Relaxed structures: Pnma Nb2C(100) on P63/mmc La(0001)

8 cells of Nb2C(100) on 10 of La(0001), with [001] along [5-4-10]; the film is strained by +2.6% and −3.2% in the plane and +0.3% along its normal. The learned potential PET-MAD placed the film on the substrate, for up to three pairs of terminations. DFT then relaxed up to 6 Å on each side of the interface, with the rest of the substrate held and the rest of the film rigid, and the same atoms of each slab alone.

The interface (48 C, 40 La and 96 Nb atoms), relaxed in r2SCAN+rVV10:
184
Lattice="-1.8751 9.7435 0 -11.2508 -6.4957 0 0 0 40.32" pbc="T T F"
La -11.247 -4.337 7.266
La -9.372 -1.089 7.266
La -5.621 -1.089 7.266
La -11.247 2.159 7.266
La -7.496 2.159 7.266
La -3.746 2.159 7.266
La -9.372 5.407 7.266
La -5.621 5.407 7.266
La -1.871 5.407 7.266
La -3.746 8.655 7.266
La -9.364 -3.259 10.035
La -11.239 -0.012 10.035
La -7.489 -0.012 10.035
La -3.738 -0.012 10.035
La -13.114 3.236 10.035
La -9.364 3.236 10.035
La -5.613 3.236 10.035
La -1.863 3.236 10.035
La -7.489 6.484 10.035
La -3.738 6.484 10.035
La -11.245 3.987 12.737
La -1.836 7.509 12.7
La -7.663 4.097 12.847
La -11.48 -2.187 12.891
La -7.627 -2.078 12.89
La -3.734 -2.026 12.938
La -4.049 4.228 12.916
La -1.71 1.004 13.472
La -9.696 0.905 13.691
La -5.622 1.078 13.762
La -9.413 -3.848 15.199
La -7.391 6.421 15.189
La -3.145 6.601 15.267
La -2.598 3.651 16.246
La -12.381 2.856 16.403
La -8.981 3.345 16.35
La -5.779 3.813 16.433
La -11.006 -1.481 16.598
La -7.623 -1.064 16.616
La -3.529 -0.726 16.696
Nb -9.084 -3.991 18.114
Nb -10.045 0.903 18.102
Nb -0.853 2.046 18.129
Nb -7.896 6.147 18.128
Nb -6.993 1.265 18.155
Nb -3.95 1.594 18.213
Nb -4.88 6.463 18.216
Nb -1.88 6.88 18.204
C -10.78 -2.943 18.881
C -7.725 -2.507 18.873
C -4.673 -2.135 18.881
C -11.77 1.901 18.858
C -8.699 2.334 18.859
C -5.638 2.702 18.879
C -2.561 3.049 18.893
C -3.559 7.983 18.885
Nb -9.424 -1.452 19.696
Nb -6.331 -1.059 19.723
Nb -10.391 3.392 19.681
Nb -7.316 3.808 19.675
Nb -4.234 4.169 19.689
Nb -1.242 4.57 19.714
Nb -2.202 9.484 19.711
Nb -3.326 -0.698 19.828
Nb -10.579 -4.068 20.811
Nb -7.547 -3.652 20.789
Nb -11.555 0.796 20.807
Nb -8.498 1.211 20.813
Nb -5.445 1.603 20.836
Nb -2.38 1.99 20.846
Nb -6.378 6.457 20.837
Nb -3.338 6.847 20.856
C -9.252 -2.578 21.616
C -6.215 -2.181 21.629
C -10.208 2.297 21.61
C -7.156 2.7 21.618
C -4.097 3.091 21.629
C -1.044 3.493 21.629
C -1.999 8.374 21.619
C -3.169 -1.804 21.666
Nb -10.962 -1.528 22.482
Nb -7.922 -1.118 22.48
Nb -4.881 -0.725 22.508
Nb -1.82 -0.324 22.51
Nb -11.912 3.339 22.479
Nb -8.863 3.754 22.471
Nb -5.811 4.155 22.476
Nb -2.76 4.552 22.488
Nb -8.971 -3.763 23.538
Nb -5.924 -3.357 23.538
Nb -9.909 1.109 23.538
Nb -6.862 1.515 23.538
Nb -3.815 1.921 23.538
Nb -0.767 2.327 23.538
Nb -4.752 6.792 23.538
Nb -1.705 7.198 23.538
C -10.305 -5.225 24.402
C -11.242 -0.353 24.402
C -8.195 0.053 24.402
C -5.148 0.459 24.402
C -2.101 0.865 24.402
C -9.133 4.925 24.402
C -6.086 5.331 24.402
C -3.039 5.737 24.402
Nb -9.539 -1.412 25.256
Nb -6.492 -1.006 25.256
Nb -3.445 -0.6 25.256
Nb -0.397 -0.194 25.256
Nb -10.476 3.46 25.256
Nb -7.429 3.866 25.256
Nb -4.382 4.272 25.256
Nb -1.335 4.678 25.256
Nb -10.476 -4.075 26.279
Nb -7.429 -3.669 26.279
Nb -11.414 0.797 26.279
Nb -8.367 1.203 26.279
Nb -5.319 1.609 26.279
Nb -2.272 2.015 26.279
Nb -6.257 6.481 26.279
Nb -3.21 6.887 26.279
C -9.709 -0.263 27.132
C -6.662 0.143 27.132
C -3.615 0.549 27.132
C -0.568 0.955 27.132
C -10.646 4.609 27.132
C -7.599 5.015 27.132
C -4.552 5.421 27.132
C -1.505 5.827 27.132
Nb -11.042 -1.724 27.995
Nb -7.995 -1.318 27.995
Nb -4.948 -0.912 27.995
Nb -1.901 -0.506 27.995
Nb -11.98 3.148 27.995
Nb -8.933 3.554 27.995
Nb -5.886 3.96 27.995
Nb -2.838 4.366 27.995
Nb -9.047 -3.957 29.03
Nb -9.985 0.914 29.03
Nb -6.938 1.32 29.03
Nb -3.891 1.726 29.03
Nb -0.844 2.132 29.03
Nb -7.875 6.192 29.03
Nb -4.829 6.598 29.03
Nb -1.781 7.004 29.03
C -10.757 -2.908 29.886
C -7.709 -2.502 29.886
C -4.662 -2.096 29.886
C -11.694 1.963 29.886
C -8.647 2.369 29.886
C -5.6 2.775 29.886
C -2.553 3.181 29.886
C -3.49 8.053 29.886
Nb -9.432 -1.396 30.678
Nb -6.385 -0.99 30.678
Nb -3.338 -0.584 30.678
Nb -10.369 3.476 30.678
Nb -7.322 3.882 30.678
Nb -4.275 4.288 30.678
Nb -1.228 4.694 30.678
Nb -2.166 9.566 30.678
Nb -10.599 -4.005 31.779
Nb -7.552 -3.599 31.779
Nb -11.537 0.866 31.779
Nb -8.49 1.272 31.779
Nb -5.443 1.678 31.779
Nb -2.396 2.084 31.779
Nb -6.38 6.55 31.779
Nb -3.333 6.956 31.779
C -9.217 -2.572 32.65
C -6.17 -2.166 32.65
C -3.123 -1.76 32.65
C -10.155 2.3 32.65
C -7.108 2.705 32.65
C -4.061 3.111 32.65
C -1.014 3.518 32.65
C -1.951 8.389 32.65
Nb -10.901 -1.504 33.229
Nb -7.854 -1.098 33.229
Nb -4.807 -0.692 33.229
Nb -1.76 -0.286 33.229
Nb -11.839 3.368 33.229
Nb -8.791 3.774 33.229
Nb -5.744 4.18 33.229
Nb -2.697 4.586 33.229

The strained slab of Pnma Nb2C(100) alone (48 C and 96 Nb atoms), relaxed in r2SCAN+rVV10:
144
Lattice="-1.8751 9.7435 0 -11.2508 -6.4957 0 0 0 28" pbc="T T F"
Nb -9.134 -4.049 6.49
Nb -10.071 0.823 6.49
Nb -7.024 1.229 6.49
Nb -3.977 1.635 6.49
Nb -0.93 2.041 6.49
Nb -7.962 6.101 6.49
Nb -4.915 6.507 6.49
Nb -1.868 6.913 6.49
C -10.814 -2.976 7.063
C -7.767 -2.57 7.063
C -4.72 -2.164 7.063
C -11.752 1.896 7.063
C -8.704 2.302 7.063
C -5.657 2.708 7.063
C -2.61 3.114 7.063
C -3.548 7.986 7.063
Nb -9.422 -1.54 7.956
Nb -6.376 -1.134 7.956
Nb -3.328 -0.728 7.956
Nb -10.36 3.332 7.956
Nb -7.313 3.738 7.956
Nb -4.266 4.144 7.956
Nb -1.219 4.55 7.956
Nb -2.156 9.422 7.956
Nb -10.599 -4.126 9.054
Nb -7.552 -3.72 9.054
Nb -11.536 0.746 9.054
Nb -8.489 1.152 9.054
Nb -5.442 1.558 9.054
Nb -2.395 1.964 9.054
Nb -6.38 6.43 9.054
Nb -3.333 6.836 9.054
C -9.269 -2.62 9.87
C -6.222 -2.213 9.87
C -3.175 -1.808 9.87
C -10.207 2.252 9.87
C -7.16 2.658 9.87
C -4.113 3.064 9.87
C -1.066 3.47 9.87
C -2.003 8.342 9.87
Nb -10.979 -1.566 10.729
Nb -7.932 -1.16 10.729
Nb -4.885 -0.754 10.729
Nb -1.838 -0.348 10.729
Nb -11.917 3.306 10.729
Nb -8.869 3.712 10.729
Nb -5.822 4.118 10.729
Nb -2.775 4.524 10.729
Nb -8.981 -3.797 11.771
Nb -5.934 -3.391 11.771
Nb -9.918 1.075 11.771
Nb -6.871 1.481 11.771
Nb -3.824 1.887 11.771
Nb -0.777 2.293 11.771
Nb -4.761 6.758 11.771
Nb -1.714 7.165 11.771
C -10.314 -5.258 12.635
C -11.252 -0.387 12.635
C -8.205 0.019 12.635
C -5.158 0.425 12.635
C -2.111 0.831 12.635
C -9.142 4.891 12.635
C -6.095 5.297 12.635
C -3.048 5.703 12.635
Nb -9.548 -1.446 13.489
Nb -6.501 -1.04 13.489
Nb -3.454 -0.634 13.489
Nb -0.407 -0.228 13.489
Nb -10.486 3.426 13.489
Nb -7.439 3.832 13.489
Nb -4.391 4.238 13.489
Nb -1.344 4.644 13.489
Nb -10.486 -4.109 14.512
Nb -7.438 -3.703 14.512
Nb -11.423 0.763 14.512
Nb -8.376 1.169 14.512
Nb -5.329 1.575 14.512
Nb -2.282 1.981 14.512
Nb -6.266 6.447 14.512
Nb -3.219 6.853 14.512
C -9.718 -0.297 15.365
C -6.671 0.109 15.365
C -3.624 0.515 15.365
C -0.577 0.921 15.365
C -10.656 4.575 15.365
C -7.609 4.981 15.365
C -4.562 5.387 15.365
C -1.514 5.793 15.365
Nb -11.052 -1.758 16.229
Nb -8.004 -1.352 16.229
Nb -4.957 -0.946 16.229
Nb -1.91 -0.54 16.229
Nb -11.989 3.114 16.229
Nb -8.942 3.52 16.229
Nb -5.895 3.926 16.229
Nb -2.848 4.332 16.229
Nb -9.057 -3.991 17.264
Nb -9.995 0.88 17.264
Nb -6.947 1.286 17.264
Nb -3.9 1.693 17.264
Nb -0.853 2.098 17.264
Nb -7.885 6.158 17.264
Nb -4.838 6.564 17.264
Nb -1.791 6.97 17.264
C -10.766 -2.942 18.119
C -7.719 -2.536 18.119
C -4.672 -2.13 18.119
C -11.704 1.93 18.119
C -8.656 2.336 18.119
C -5.609 2.741 18.119
C -2.562 3.147 18.119
C -3.5 8.019 18.119
Nb -9.441 -1.43 18.912
Nb -6.394 -1.024 18.912
Nb -3.347 -0.618 18.912
Nb -10.379 3.442 18.912
Nb -7.332 3.848 18.912
Nb -4.285 4.254 18.912
Nb -1.238 4.66 18.912
Nb -2.175 9.532 18.912
Nb -10.609 -4.039 20.012
Nb -7.562 -3.633 20.012
Nb -11.546 0.832 20.012
Nb -8.499 1.238 20.012
Nb -5.452 1.644 20.012
Nb -2.405 2.05 20.012
Nb -6.39 6.516 20.012
Nb -3.342 6.922 20.012
C -9.227 -2.606 20.883
C -6.18 -2.2 20.883
C -3.132 -1.794 20.883
C -10.164 2.266 20.883
C -7.117 2.672 20.883
C -4.07 3.078 20.883
C -1.023 3.484 20.883
C -1.961 8.355 20.883
Nb -10.91 -1.538 21.462
Nb -7.863 -1.132 21.462
Nb -4.816 -0.726 21.462
Nb -1.769 -0.32 21.462
Nb -11.848 3.334 21.462
Nb -8.801 3.74 21.462
Nb -5.754 4.146 21.462
Nb -2.707 4.552 21.462

The interface (48 C, 40 La and 96 Nb atoms), relaxed in r2SCAN+rVV10:
184
Lattice="-1.8751 9.7435 0 -11.2508 -6.4957 0 0 0 40.32" pbc="T T F"
La -11.247 -4.337 7.271
La -9.372 -1.089 7.271
La -5.621 -1.089 7.271
La -11.247 2.159 7.271
La -7.496 2.159 7.271
La -3.746 2.159 7.271
La -9.372 5.407 7.271
La -5.621 5.407 7.271
La -1.871 5.407 7.271
La -3.746 8.655 7.271
La -9.364 -3.259 10.04
La -11.239 -0.012 10.04
La -7.489 -0.012 10.04
La -3.738 -0.012 10.04
La -13.114 3.236 10.04
La -9.364 3.236 10.04
La -5.613 3.236 10.04
La -1.863 3.236 10.04
La -7.489 6.484 10.04
La -3.738 6.484 10.04
La -1.881 7.318 12.817
La -9.421 -5.326 12.939
La -9.555 0.848 12.896
La -5.775 1.007 12.972
La -2.048 1.054 12.951
La -7.572 4.441 12.962
La -3.63 4.409 12.969
La -11.365 -2.348 13.412
La -3.709 -2.124 13.508
La -7.686 -2.077 13.585
La -12.916 2.789 15.256
La -9.155 2.971 15.338
La -5.433 3.516 15.329
La -6.881 0.529 16.517
La -3.587 0.9 16.456
La -8.822 -4.32 16.669
La -10.899 0.009 16.66
La -7.441 6.006 16.733
La -3.792 6.275 16.7
La -0.73 2.132 16.838
Nb -7.815 -1.713 18.303
Nb -4.742 -1.338 18.323
Nb -1.684 -0.902 18.323
Nb -11.79 2.724 18.315
Nb -8.714 3.177 18.308
Nb -5.669 3.576 18.308
Nb -2.646 3.981 18.291
Nb -10.845 -2.201 18.427
C -9.529 -0.667 19.016
C -6.492 -0.269 19.033
C -3.432 0.136 19.039
C -0.377 0.571 19.046
C -10.436 4.208 19.038
C -7.371 4.656 19.024
C -4.308 5.038 19.044
C -1.301 5.47 18.961
Nb -7.22 -4.046 19.849
Nb -8.22 0.803 19.844
Nb -5.15 1.195 19.836
Nb -10.272 -4.507 19.905
Nb -11.225 0.395 19.945
Nb -2.111 1.626 19.857
Nb -6.002 6.112 19.86
Nb -2.953 6.515 19.9
Nb -9.218 -1.835 20.998
Nb -6.184 -1.426 20.979
Nb -3.126 -1.013 20.994
Nb -10.151 3.044 20.983
Nb -7.103 3.451 20.952
Nb -4.056 3.852 20.976
Nb -1.016 4.254 21.001
Nb -1.955 9.128 21.001
C -10.553 -3.313 21.822
C -7.504 -2.906 21.811
C -4.458 -2.49 21.809
C -11.484 1.572 21.831
C -8.435 1.971 21.798
C -5.393 2.373 21.792
C -2.348 2.777 21.809
C -3.286 7.652 21.827
Nb -6.739 0.919 22.647
Nb -8.843 -4.364 22.664
Nb -9.776 0.511 22.666
Nb -3.696 1.323 22.652
Nb -0.648 1.723 22.664
Nb -7.677 5.787 22.651
Nb -4.637 6.19 22.658
Nb -1.583 6.594 22.669
Nb -10.735 -2.164 23.7
Nb -7.688 -1.758 23.7
Nb -4.641 -1.352 23.7
Nb -11.673 2.708 23.7
Nb -8.626 3.114 23.7
Nb -5.578 3.52 23.7
Nb -2.531 3.926 23.7
Nb -3.469 8.797 23.7
C -9.03 -3.224 24.553
C -5.983 -2.818 24.553
C -9.968 1.648 24.553
C -6.921 2.054 24.553
C -3.873 2.46 24.553
C -0.827 2.866 24.553
C -4.811 7.332 24.553
C -1.764 7.738 24.553
Nb -10.364 -4.685 25.416
Nb -11.301 0.187 25.416
Nb -8.254 0.593 25.416
Nb -5.207 0.999 25.416
Nb -2.16 1.405 25.416
Nb -9.192 5.464 25.416
Nb -6.144 5.87 25.416
Nb -3.097 6.276 25.416
Nb -9.309 -2.047 26.45
Nb -6.262 -1.641 26.45
Nb -3.215 -1.235 26.45
Nb -10.247 2.825 26.45
Nb -7.2 3.231 26.45
Nb -4.153 3.637 26.45
Nb -1.106 4.042 26.45
Nb -2.043 8.914 26.45
C -11.023 -0.991 27.313
C -7.975 -0.585 27.313
C -4.928 -0.179 27.313
C -1.881 0.227 27.313
C -11.96 3.881 27.313
C -8.913 4.287 27.313
C -5.866 4.693 27.313
C -2.819 5.099 27.313
Nb -8.742 -4.397 28.167
Nb -9.68 0.475 28.167
Nb -6.633 0.881 28.167
Nb -3.585 1.287 28.167
Nb -0.538 1.693 28.167
Nb -7.57 5.753 28.167
Nb -4.523 6.159 28.167
Nb -1.476 6.565 28.167
Nb -10.859 -2.154 29.198
Nb -7.812 -1.748 29.198
Nb -4.765 -1.342 29.198
Nb -1.718 -0.936 29.198
Nb -11.797 2.718 29.198
Nb -8.75 3.124 29.198
Nb -5.703 3.53 29.198
Nb -2.655 3.936 29.198
C -9.509 -0.702 30.026
C -6.462 -0.296 30.026
C -3.415 0.11 30.026
C -0.368 0.515 30.026
C -10.447 4.169 30.026
C -7.399 4.575 30.026
C -4.352 4.981 30.026
C -1.305 5.387 30.026
Nb -10.278 -4.506 30.848
Nb -7.231 -4.1 30.848
Nb -11.215 0.366 30.848
Nb -8.168 0.772 30.848
Nb -5.121 1.178 30.848
Nb -2.074 1.584 30.848
Nb -6.059 6.05 30.848
Nb -3.012 6.456 30.848
Nb -9.264 -1.821 31.955
Nb -6.217 -1.415 31.955
Nb -3.17 -1.009 31.955
Nb -10.202 3.051 31.955
Nb -7.154 3.456 31.955
Nb -4.107 3.862 31.955
Nb -1.06 4.268 31.955
Nb -1.998 9.14 31.955
C -10.604 -3.283 32.82
C -7.557 -2.877 32.82
C -4.51 -2.471 32.82
C -11.542 1.589 32.82
C -8.495 1.995 32.82
C -5.448 2.401 32.82
C -2.401 2.807 32.82
C -3.338 7.679 32.82
Nb -8.896 -4.333 33.396
Nb -9.833 0.539 33.396
Nb -6.786 0.945 33.396
Nb -3.739 1.351 33.396
Nb -0.692 1.757 33.396
Nb -7.724 5.816 33.396
Nb -4.677 6.222 33.396
Nb -1.63 6.628 33.396

The strained slab of Pnma Nb2C(100) alone (48 C and 96 Nb atoms), relaxed in r2SCAN+rVV10:
144
Lattice="-1.8751 9.7435 0 -11.2508 -6.4957 0 0 0 28" pbc="T T F"
Nb -10.797 -1.876 6.477
Nb -7.75 -1.47 6.477
Nb -4.703 -1.064 6.477
Nb -1.656 -0.658 6.477
Nb -11.735 2.996 6.477
Nb -8.688 3.402 6.477
Nb -5.641 3.808 6.477
Nb -2.593 4.214 6.477
C -9.433 -0.395 7.059
C -6.386 0.011 7.059
C -3.339 0.417 7.059
C -0.292 0.823 7.059
C -10.37 4.476 7.059
C -7.323 4.882 7.059
C -4.276 5.288 7.059
C -1.229 5.694 7.059
Nb -10.172 -4.234 7.937
Nb -7.125 -3.828 7.937
Nb -11.109 0.637 7.937
Nb -8.062 1.043 7.937
Nb -5.015 1.449 7.937
Nb -1.968 1.855 7.937
Nb -5.953 6.321 7.937
Nb -2.906 6.727 7.937
Nb -9.082 -1.601 9.05
Nb -6.035 -1.195 9.05
Nb -2.987 -0.789 9.05
Nb -10.019 3.271 9.05
Nb -6.972 3.677 9.05
Nb -3.925 4.083 9.05
Nb -0.878 4.489 9.05
Nb -1.815 9.361 9.05
C -10.418 -3.081 9.88
C -7.371 -2.675 9.88
C -4.324 -2.269 9.88
C -11.356 1.791 9.88
C -8.309 2.197 9.88
C -5.261 2.603 9.88
C -2.214 3.009 9.88
C -3.152 7.881 9.88
Nb -8.717 -4.128 10.73
Nb -9.654 0.743 10.73
Nb -6.607 1.149 10.73
Nb -3.56 1.555 10.73
Nb -0.513 1.961 10.729
Nb -7.545 6.021 10.729
Nb -4.498 6.427 10.729
Nb -1.451 6.833 10.729
Nb -10.607 -1.932 11.767
Nb -7.559 -1.526 11.767
Nb -4.512 -1.12 11.767
Nb -1.465 -0.714 11.767
Nb -11.544 2.939 11.767
Nb -8.497 3.346 11.767
Nb -5.45 3.751 11.767
Nb -2.403 4.157 11.767
C -8.902 -2.992 12.62
C -5.854 -2.586 12.62
C -9.839 1.88 12.62
C -6.792 2.286 12.62
C -3.745 2.692 12.62
C -0.698 3.098 12.62
C -4.683 7.564 12.62
C -1.635 7.97 12.62
Nb -10.235 -4.453 13.483
Nb -7.188 -4.047 13.483
Nb -11.172 0.418 13.483
Nb -8.125 0.824 13.483
Nb -5.078 1.23 13.483
Nb -2.031 1.636 13.483
Nb -6.016 6.102 13.483
Nb -2.969 6.508 13.483
Nb -9.181 -1.815 14.517
Nb -6.134 -1.409 14.517
Nb -3.087 -1.004 14.517
Nb -10.118 3.056 14.517
Nb -7.071 3.462 14.517
Nb -4.024 3.868 14.517
Nb -0.977 4.274 14.517
Nb -1.915 9.146 14.517
C -9.956 -5.631 15.38
C -10.894 -0.759 15.38
C -7.847 -0.353 15.38
C -4.8 0.053 15.38
C -1.753 0.459 15.38
C -8.784 4.519 15.38
C -5.737 4.925 15.38
C -2.69 5.331 15.38
Nb -8.613 -4.165 16.234
Nb -9.551 0.707 16.234
Nb -6.504 1.113 16.234
Nb -3.457 1.519 16.234
Nb -0.41 1.925 16.234
Nb -7.441 5.985 16.234
Nb -4.394 6.391 16.234
Nb -1.347 6.797 16.234
Nb -10.731 -1.922 17.265
Nb -7.683 -1.516 17.265
Nb -4.636 -1.11 17.265
Nb -1.589 -0.704 17.265
Nb -11.668 2.95 17.265
Nb -8.621 3.356 17.265
Nb -5.574 3.762 17.265
Nb -2.527 4.168 17.265
C -9.38 -0.471 18.093
C -6.333 -0.065 18.093
C -3.286 0.341 18.093
C -0.239 0.747 18.093
C -10.318 4.401 18.093
C -7.271 4.807 18.093
C -4.224 5.213 18.093
C -1.177 5.619 18.093
Nb -10.149 -4.274 18.915
Nb -7.102 -3.868 18.915
Nb -11.087 0.598 18.915
Nb -8.04 1.004 18.915
Nb -4.993 1.41 18.915
Nb -1.946 1.816 18.915
Nb -5.93 6.282 18.915
Nb -2.883 6.688 18.915
Nb -9.135 -1.589 20.022
Nb -6.088 -1.183 20.022
Nb -3.041 -0.777 20.022
Nb -10.073 3.282 20.022
Nb -7.026 3.688 20.022
Nb -3.979 4.094 20.022
Nb -0.932 4.5 20.022
Nb -1.869 9.372 20.022
C -10.476 -3.051 20.887
C -7.429 -2.645 20.887
C -4.382 -2.239 20.887
C -11.413 1.821 20.887
C -8.366 2.227 20.887
C -5.319 2.633 20.887
C -2.272 3.039 20.887
C -3.21 7.911 20.887
Nb -8.767 -4.101 21.463
Nb -9.705 0.77 21.463
Nb -6.658 1.176 21.463
Nb -3.611 1.582 21.463
Nb -0.564 1.988 21.463
Nb -7.595 6.048 21.463
Nb -4.548 6.454 21.463
Nb -1.501 6.86 21.463
